Relaxed structures: amorphous Hf71Lu29 oxynitride with 13% N

A learned potential made each cell by melting and quenching, and DFT then relaxed it at 0 K.

A cell of the glass, with its volume free (Hf26Lu10N8O55), relaxed in r2SCAN+rVV10:
99
Lattice="10.9504 0 0 0 10.9504 0 0 0 10.9504" pbc="T T T"
O 2.409 8.286 0.053
N 0.038 0.04 0.259
Lu 7.876 2.327 0.319
Hf 4.871 3.039 0.681
Hf 1.822 0.969 0.779
Hf 0.206 4.127 0.906
O 4.928 5.038 0.851
O 9.603 5.437 0.854
O 1.732 5.687 1.024
Lu 6.389 10.403 0.997
N 8.373 0.212 1.101
O 9.701 2.754 1.439
N 5.766 7.862 1.368
O 8.855 8.218 1.406
Hf 3.836 8.827 1.393
O 3.439 2.147 1.641
O 6.454 2.758 2.016
O 2.581 10.406 2.062
Hf 9.892 0.873 2.194
Hf 5.536 6.176 2.444
Hf 9.054 6.598 2.391
O 0.949 1.389 2.669
O 7.419 5.452 2.679
O 3.553 7.191 2.721
O 5.028 10.141 2.699
O 0.93 4.139 2.83
Hf 1.861 5.972 3.075
O 0.079 6.835 3.072
Lu 4.149 1.117 3.344
O 10.361 10.131 3.586
Hf 1.413 10.634 3.811
O 9.557 1.929 4.005
Lu 7.179 3.479 4.035
O 5.965 7.5 4.158
O 1.765 8.649 4.23
O 5.241 4.802 4.266
Hf 0.618 2.791 4.39
O 8.958 7.293 4.439
O 2.703 2.559 4.511
Lu 4.055 8.743 4.474
O 5.431 2.179 4.629
Hf 10.803 8.143 4.721
O 2.673 5.437 4.827
O 3.213 10.78 4.816
O 7.714 0.025 5.037
Lu 7.505 8.841 5.101
N 0.721 0.878 5.354
O 10.608 4.2 5.385
Hf 9.647 0.472 5.543
O 7.712 5.178 5.465
Hf 3.904 3.679 5.636
Hf 5.967 6.123 5.742
O 5.599 9.859 5.747
Hf 6.148 0.959 6.115
O 7.505 2.498 6.089
O 9.843 9.375 6.131
N 0.428 6.942 6.236
Hf 9.52 5.589 6.278
N 4.001 7.445 6.263
Lu 2.405 0.659 6.783
Hf 2.353 6.275 6.839
O 6.83 7.688 6.777
O 4.273 1.906 6.949
O 2.439 4.202 6.943
O 5.148 4.808 7.028
O 9.539 1.22 7.353
Hf 5.107 8.648 7.399
O 9.298 7.005 7.814
O 9.107 4.403 7.854
Hf 10.703 8.447 7.954
N 4.041 10.32 7.994
O 6.575 1.068 8.094
O 1.239 1.882 8.146
Hf 8.118 2.645 8.063
O 1.165 10.244 8.162
O 1.74 7.814 8.386
O 9.695 9.966 8.939
Hf 10.741 0.818 9.031
Lu 2.061 3.605 9.037
O 2.864 5.678 9
O 4.853 7.446 9.01
Hf 4.743 1.201 9.064
Lu 5.216 5.033 9.194
Hf 2.745 9.56 9.324
O 6.975 3.484 9.571
Lu 9.181 5.791 9.583
O 9.301 2.101 9.666
N 4.138 3.082 9.681
O 0.345 4.946 9.835
O 7.103 6.144 9.922
O 10.589 7.701 10.007
O 2.917 0.472 10.13
Hf 1.495 6.649 10.178
O 7.437 9.365 10.244
Hf 6.246 7.834 10.387
O 4.673 9.558 10.674
O 5.808 1.245 10.858
O 1.214 2.693 10.895
Hf 9.395 9.566 10.917

A cell of the glass, with its volume free (Hf26Lu11N9O55), relaxed in r2SCAN+rVV10:
101
Lattice="11.0116 0 0 0 11.0116 0 0 0 11.0116" pbc="T T T"
O 7.884 5.375 0.256
O 4.328 2.88 0.537
Lu 6.292 4.018 0.761
Hf 9.674 9.415 0.772
N 0.687 9.017 1.093
O 10.68 3.346 1.214
Lu 7.107 7.294 1.173
Lu 3.873 8.128 1.216
O 7.577 2.04 1.292
O 10.093 0.189 1.422
Lu 9.798 5.219 1.386
Hf 1.17 0.053 1.774
O 3.215 0.849 1.925
Lu 6.424 10.838 1.885
O 5.341 6.572 2.049
O 7.86 9.151 2.15
Lu 9.518 2.004 2.354
O 4.893 9.545 2.428
Hf 4.097 2.604 2.616
O 2.584 7.144 2.624
O 0.163 6.082 2.725
O 8.523 6.644 2.825
O 5.664 4.014 2.919
N 2.447 3.749 2.988
O 8.723 3.958 3.055
O 5.73 1.301 3.246
Hf 0.926 8.289 3.224
O 0.43 1.184 3.386
O 1.976 9.944 3.388
O 10.165 9.244 3.578
Hf 1.928 5.571 3.71
Hf 5.454 5.904 3.934
Hf 8.241 8.324 4.047
Lu 3.993 10.682 4.136
Lu 7.104 2.795 4.219
O 8.76 1.229 4.253
Lu 9.744 5.339 4.325
O 3.492 1.786 4.388
Hf 1.666 2.479 4.437
O 0.528 4.216 4.887
O 3.703 5.756 4.863
N 6.457 7.45 4.885
N 0.959 7.033 5.046
Hf 10.213 0.006 5.062
O 8.458 9.843 5.343
O 3.557 8.796 5.355
O 5.758 10.342 5.443
O 6.115 4.632 5.522
O 9.124 7.04 5.517
O 0.39 1.643 5.907
O 8.998 4 6.01
O 6.737 1.954 6.12
O 0.28 9.496 6.096
O 2.881 0.173 6.226
Hf 5.27 8.569 6.316
O 2.473 3.298 6.401
Hf 7.329 0.061 6.528
Hf 3.979 4.65 6.585
Lu 7.449 6.107 6.592
Hf 10.85 7.495 6.568
Hf 10.82 3.607 6.749
Hf 2.242 9.402 6.847
O 9.422 0.344 7.035
O 10.917 5.539 7.514
O 5.599 6.751 7.462
Hf 2.21 1.476 7.602
O 6.639 9.519 7.7
Hf 6.908 3.008 7.838
O 5.015 3.488 7.818
O 3.828 8.638 7.954
O 8.457 7.422 8.208
O 1.052 7.975 8.241
O 7.886 4.731 8.297
N 3.274 5.428 8.269
O 7.315 1.077 8.384
N 0.424 2.436 8.389
N 1.5 10.714 8.441
Hf 10.519 0.477 8.704
O 3.515 1.832 9.101
Lu 1.379 5.934 9.214
Hf 4.47 7.032 9.16
Hf 7.395 8.832 9.418
Hf 8.83 5.963 9.546
Hf 3.939 3.856 9.652
O 6.557 2.995 9.883
O 10.421 9.791 9.867
Hf 1.47 9.226 9.998
O 9.55 1.682 10.079
O 2.034 4.104 10.292
O 10.539 5.396 10.324
O 2.682 7.399 10.294
Hf 7.543 1.288 10.408
O 5.054 5.329 10.394
N 5.868 8.038 10.413
Hf 0.522 2.767 10.517
O 7.964 10.295 10.7
O 8.781 7.736 10.774
Hf 3.631 0.823 10.904
O 3.161 9.882 10.945
O 5.64 0.472 11.01
N 1.413 1.067 10.995

A cell of the glass, with its volume free (Hf26Lu10N8O55), relaxed in r2SCAN+rVV10:
99
Lattice="10.8799 0 0 0 10.8799 0 0 0 10.8799" pbc="T T T"
O 8.273 8.489 0.312
O 0.435 9.558 0.307
Hf 3.544 2.326 0.417
O 7.936 0.534 0.461
O 10.087 6.437 0.583
Hf 0.261 4.682 0.773
O 1.856 6.03 0.805
O 2.466 0.443 0.88
N 1.852 3.335 1.124
Hf 6.921 3.977 1.119
O 5.128 0.284 1.221
Hf 9.272 1.781 1.229
Lu 6.926 9.833 1.522
Hf 3.232 4.988 1.868
Hf 8.922 7.28 1.951
O 3.232 9.229 2.108
O 10.809 0.788 2.183
Hf 1.066 9.799 2.155
O 10.414 3.455 2.286
O 7.757 5.535 2.274
O 3.527 2.148 2.525
O 7.865 2.709 2.587
O 9.963 8.934 2.625
O 5.289 4.316 2.67
Hf 1.319 2.225 2.823
O 4.111 6.61 2.826
Hf 3.94 0.155 2.883
O 7.329 8.147 2.979
O 7.724 0.031 3.233
O 1.432 8.019 3.293
O 10.019 6.322 3.549
N 1.987 0.222 3.749
O 2.448 4.025 3.654
Lu 8.98 4.383 3.718
Lu 6.177 6.288 3.679
O 5.387 1.272 3.791
Hf 3.377 8.109 3.843
Hf 4.491 3.09 4.207
Hf 8.859 9.609 4.205
O 4.662 9.647 4.272
Hf 7.196 1.413 4.652
O 0.504 2.702 4.71
Hf 0.368 7.26 4.888
O 8.625 2.922 5.228
O 7.524 5.479 5.184
O 10.73 9.359 5.213
O 6.115 3.035 5.333
O 4.952 7.348 5.354
O 8.945 0.397 5.502
O 3.988 4.723 5.48
Hf 1.669 10.459 5.634
Hf 1.965 3.865 5.694
N 7.77 8.75 5.69
O 3.276 2.207 5.8
O 2.195 8.384 5.769
N 1.312 5.775 5.919
Hf 5.865 9.262 6.002
O 6.139 0.367 6.211
Hf 10.15 2.029 6.219
O 9.97 7.144 6.48
O 0.436 0.57 6.85
Lu 7.375 3.792 6.852
Hf 4.392 6.038 6.89
Lu 7.838 6.838 6.926
O 3.17 10.339 7.037
O 0.381 3.495 7.171
Lu 9.515 9.669 7.192
Lu 4.412 1.228 7.447
Hf 0.023 5.639 7.567
O 6.092 5.419 7.675
O 6.068 8.217 7.744
O 8.774 2.219 7.84
O 8.985 4.949 7.89
Hf 2.176 8.473 8.004
O 5.975 2.704 8.208
O 3.51 4.556 8.175
O 3.558 7.063 8.424
O 0.389 9.492 8.449
O 8.682 7.961 8.584
O 8.18 10.466 8.668
N 0.979 6.96 8.783
O 5.617 10.765 9.117
Hf 9.885 3.264 9.238
Lu 7.261 1.36 9.433
Hf 5.324 4.273 9.41
Hf 7.065 8.955 9.361
O 3.333 1.323 9.514
N 0.586 4.511 9.624
Hf 2.408 5.601 9.635
O 2.734 9.373 9.664
Lu 1.214 0.19 9.858
Lu 10.319 8.067 10.025
O 10.51 1.606 10.25
O 6.568 5.271 10.525
Hf 4.267 10.224 10.531
O 5.718 2.698 10.849
N 3.857 4.482 10.848
N 8.679 3.406 10.863
O 5.645 8.823 10.863

A cell of the glass, with its volume free (Hf25Lu10N8O53), relaxed in r2SCAN+rVV10:
96
Lattice="10.7231 0 0 0 10.7231 0 0 0 10.7231" pbc="T T T"
N 1.415 2.67 0.066
Hf 2.921 0.95 0.339
O 1.168 10.658 0.329
Hf 2.952 6.373 0.489
O 9.028 0.932 0.643
O 1.198 5.259 0.843
Lu 5.001 3.52 0.86
O 9.563 3.937 1.141
Hf 7.817 5.04 1.069
O 4.666 7.353 1.179
O 10.236 8.811 1.345
O 7.683 7.013 1.357
Hf 8.55 9.856 1.53
O 7.081 3.082 1.569
O 3.827 10.237 1.583
Hf 1.428 9.171 1.742
O 3.463 2.199 1.953
Hf 1.712 3.62 1.989
O 3.488 4.812 2.166
Hf 8.888 2.315 2.264
O 2.237 7.372 2.268
O 6.74 9.189 2.275
Hf 4.847 8.713 2.547
O 1.723 0.242 2.809
O 0.237 2.334 2.965
O 7.22 5.217 3.105
N 8.918 0.393 3.213
Hf 3.622 0.744 3.426
O 0.814 4.78 3.437
Hf 7.463 7.2 3.41
O 9.447 7.306 3.556
Hf 0.733 6.77 3.731
O 0.889 8.91 3.862
O 8.786 3.389 3.995
O 5.345 7.312 3.97
Hf 0.139 0.405 4.075
O 3.766 9.518 4.075
O 5.506 0.905 4.253
Lu 4.06 5.643 4.323
O 3.227 2.283 4.651
O 5.401 4.028 4.784
O 7.372 8.716 4.86
Hf 10.525 3.848 5.014
Hf 7.367 4.391 5.038
N 2.347 6.802 5.05
Lu 7.659 0.114 5.218
Hf 2.534 8.811 5.524
O 9.806 9.985 5.455
O 0.192 1.866 5.604
O 1.813 0.045 5.716
Hf 5.095 2.276 5.688
N 10.52 6.014 5.683
N 7.538 6.334 5.658
Lu 9.318 7.928 5.71
O 7.056 2.29 5.97
O 1.577 4.006 6.037
Hf 5.969 7.779 6.327
Hf 2.193 2.072 6.406
O 4.699 6.117 6.426
O 9.036 3.972 6.516
Hf 1.441 5.965 6.765
O 4.071 8.7 6.796
O 4.136 1.008 6.953
O 6.674 9.739 6.981
Lu 0.067 0.006 7.184
O 8.744 0.745 7.154
O 1.34 8.208 7.257
O 3.716 3.434 7.369
Hf 8.115 2.574 7.82
Lu 8.347 5.866 7.753
O 6.882 4.189 7.935
O 9.029 8.034 7.861
O 1.362 1.663 8.222
O 6.511 6.999 8.212
Lu 5.061 5.268 8.359
Hf 7.839 10.049 8.596
Hf 4.98 0.569 8.749
N 1.312 5.016 8.694
Lu 2.963 8.53 8.722
O 6.948 1.237 8.881
Hf 2.616 3.38 9.123
N 10.035 10.264 9.113
O 9.611 2.876 9.208
O 4.1 6.986 9.489
O 5.876 9.618 9.488
O 3.291 10.425 9.469
Lu 10.149 8.172 9.816
O 9.207 5.898 9.898
N 4.289 2.079 9.989
Hf 10.596 1.195 10.098
Hf 10.657 4.502 10.122
O 3.687 4.653 10.219
Lu 6.249 7.625 10.353
O 8.134 8.972 10.384
O 1.692 7.968 10.511
O 6.268 5.172 10.572

A cell of the glass, with its volume free (Hf25Lu12N8O56), relaxed in r2SCAN+rVV10:
101
Lattice="10.8854 0 0 0 10.8854 0 0 0 10.8854" pbc="T T T"
Hf 1.031 1.905 0.146
Hf 1.618 9.58 0.171
Hf 10.048 4.796 0.309
O 5.856 9.046 0.344
O 3.378 8.523 0.375
O 7.428 1.33 0.541
O 6.534 6.405 0.778
O 5.318 3.865 1.042
N 4.489 0.886 1.282
O 9.997 1.221 1.292
O 2.855 3.007 1.309
O 0.335 3.4 1.326
Hf 6.243 10.811 1.255
N 1.748 0.458 1.425
O 3.233 5.993 1.413
O 8.196 9.815 1.357
O 8.216 4.273 1.501
O 0.3 9.216 1.702
Lu 4.798 7.526 1.822
O 10.548 5.654 2.248
Lu 8.287 6.495 2.215
Hf 3.832 4.496 2.531
Lu 8.281 2.267 2.551
Hf 3.032 1.452 2.663
Hf 0.145 0.108 2.77
Lu 0.547 7.48 2.953
O 6.553 7.848 3.07
O 2.92 8.315 3.104
O 6.526 0.247 3.179
Hf 0.445 3.876 3.298
O 4.949 5.837 3.485
O 9.448 8.074 3.459
Lu 7.899 9.429 3.619
N 1.042 1.889 3.671
O 4.501 2.73 3.703
O 9.198 0.478 3.814
O 9.535 3.396 4.046
N 2.264 4.654 4.117
O 7.967 5.894 4.404
O 1.06 10.145 4.433
O 3.319 0.649 4.649
O 7.195 2.263 4.558
Hf 2.996 9.399 4.675
Hf 5.501 0.902 4.819
Hf 6.191 6.646 4.832
O 5.021 9.706 4.84
O 0.162 6.652 4.928
O 7.365 8.305 5.5
Hf 1.178 1.158 5.65
Lu 8.113 4.149 5.57
Hf 8.563 1.014 5.698
Lu 4.056 3.551 5.657
Hf 1.83 6.049 5.737
O 2.597 7.87 5.886
Lu 9.433 7.741 5.98
O 5.903 4.852 6.115
N 6.771 0.232 6.347
O 9.275 10.045 6.253
O 5.203 7.303 6.503
O 10.299 1.495 6.744
Hf 5.969 9.215 6.698
O 2.286 2.464 6.761
O 4.838 1.874 6.869
O 3.287 5.061 6.855
O 9.758 4.342 6.967
O 7.789 2.592 7.073
N 1.521 10.739 7.234
O 0.025 8.479 7.442
O 4.133 9.921 7.432
O 1.046 6.024 7.6
Hf 4.9 5.859 7.939
O 8.763 7.076 7.928
Lu 2.163 8.674 7.865
Hf 3.197 0.843 8.001
Hf 10.339 10.342 7.976
Hf 6.514 1.473 8.203
Hf 9.452 2.966 8.278
Lu 1.88 4.092 8.443
O 6.372 9.08 8.636
O 3.943 7.526 8.846
O 8.528 0.962 8.89
Hf 10.524 6.949 9.002
O 6.474 5.828 9.123
O 5.082 0.607 9.419
O 0.252 2.835 9.351
O 3.658 4.883 9.369
O 6.004 3.03 9.472
O 9.211 9.338 9.469
O 2.792 10.321 9.514
O 2.748 2.154 9.614
Hf 4.596 9.361 9.671
Lu 7.61 7.674 9.808
N 1.12 8.09 9.793
O 8.673 3.927 9.857
O 0.186 0.168 10.033
O 0.762 5.339 10.023
Lu 2.622 6.533 10.374
Hf 6.85 4.583 10.741
Hf 9.045 0.033 10.777
Hf 4.463 2.377 10.79
N 9.277 6.611 10.798

A cell of the glass, with its volume free (Hf26Lu10N8O55), relaxed in r2SCAN+rVV10:
99
Lattice="11.0049 0 0 0 11.0049 0 0 0 11.0049" pbc="T T T"
O 1.393 3.909 0.109
O 2.191 0.83 0.154
O 6.792 0.961 0.28
Hf 10.755 5.156 0.253
O 9.245 6.802 0.27
O 0.88 6.906 0.341
N 4.776 8.314 0.295
Hf 0.266 0.065 0.519
O 9.539 1.097 0.62
O 9.052 4.148 0.838
N 10.389 9.255 1.131
Lu 2.893 7.068 1.203
O 7.319 9.51 1.16
O 4.875 10.588 1.638
Hf 8.708 8.11 1.842
Hf 7.38 4.982 1.912
Hf 1.925 3.493 2.072
O 2.512 9.086 2.15
Hf 3.037 0.232 2.189
O 0.09 4.772 2.186
N 7.071 6.957 2.2
Hf 5.685 8.435 2.202
Lu 7.829 0.5 2.277
O 7.507 2.701 2.252
O 3.373 2.18 2.417
N 0.892 0.164 2.458
O 5.617 4.362 2.547
Hf 9.599 3.184 2.599
O 2.581 5.18 2.738
O 4.203 7.232 2.858
Hf 0.574 9.091 2.866
O 10.043 7.607 3.326
O 0.561 2.792 3.429
O 9.412 1.355 3.533
N 8.786 4.72 3.605
O 8.173 9.484 3.771
O 6.384 0.663 3.873
Lu 6.004 2.713 4.01
Lu 4.402 5.401 3.962
O 1.566 7.541 3.952
Lu 0.333 5.797 4.114
O 5.346 9.04 4.124
O 3.142 10.626 4.202
Hf 0.188 0.958 4.406
Hf 3.328 8.548 4.352
O 10.887 9.864 4.604
O 4.164 3.529 4.976
O 6.387 5.626 5.096
Hf 9.374 8.475 5.197
Hf 6.648 10.167 5.17
Hf 8.219 4.868 5.541
O 4.179 6.95 5.496
O 1.872 1.592 5.578
O 7.395 3.016 5.652
O 9.82 6.485 5.739
O 1.458 5.161 5.972
O 10.22 1.045 6.206
O 2.623 8.962 6.236
Hf 3.112 0.048 6.267
N 7.435 8.41 6.283
Hf 2.883 3.259 6.481
O 5.078 10.388 6.482
O 7.491 0.411 6.623
Hf 6.031 6.925 6.581
O 9.599 3.893 6.729
O 9.885 9.234 6.974
Hf 8.699 2.094 7.054
Lu 2.816 6.889 7.159
N 4.062 1.721 7.298
Lu 10.836 5.485 7.491
O 7.428 5.691 7.572
O 3.64 4.8 7.687
Hf 5.816 0.783 7.873
Lu 10.943 10.812 7.931
O 2.024 0.083 7.97
O 4.727 7.299 8.081
Hf 8.242 8.854 8.219
O 1.831 2.945 8.414
O 9.81 1.441 8.73
O 1.496 6.102 8.747
O 9.684 7.307 8.711
N 7.18 2.142 8.797
O 6.95 10.307 9.094
Hf 2.914 1.394 9.266
O 9.962 4.787 9.397
O 4.611 0.258 9.532
Hf 2.684 4.527 9.463
Hf 8.259 5.837 9.451
O 7.233 7.614 9.452
O 9.41 9.945 9.536
Hf 8.373 0.732 9.939
O 0.865 9.784 9.922
Lu 5.329 6.728 10.029
O 4.026 2.982 10.056
Hf 10.741 8.241 10.326
Lu 6.062 2.902 10.591
O 6.767 5.029 10.693
O 3.667 5.676 10.781
Hf 5.653 10.14 10.831
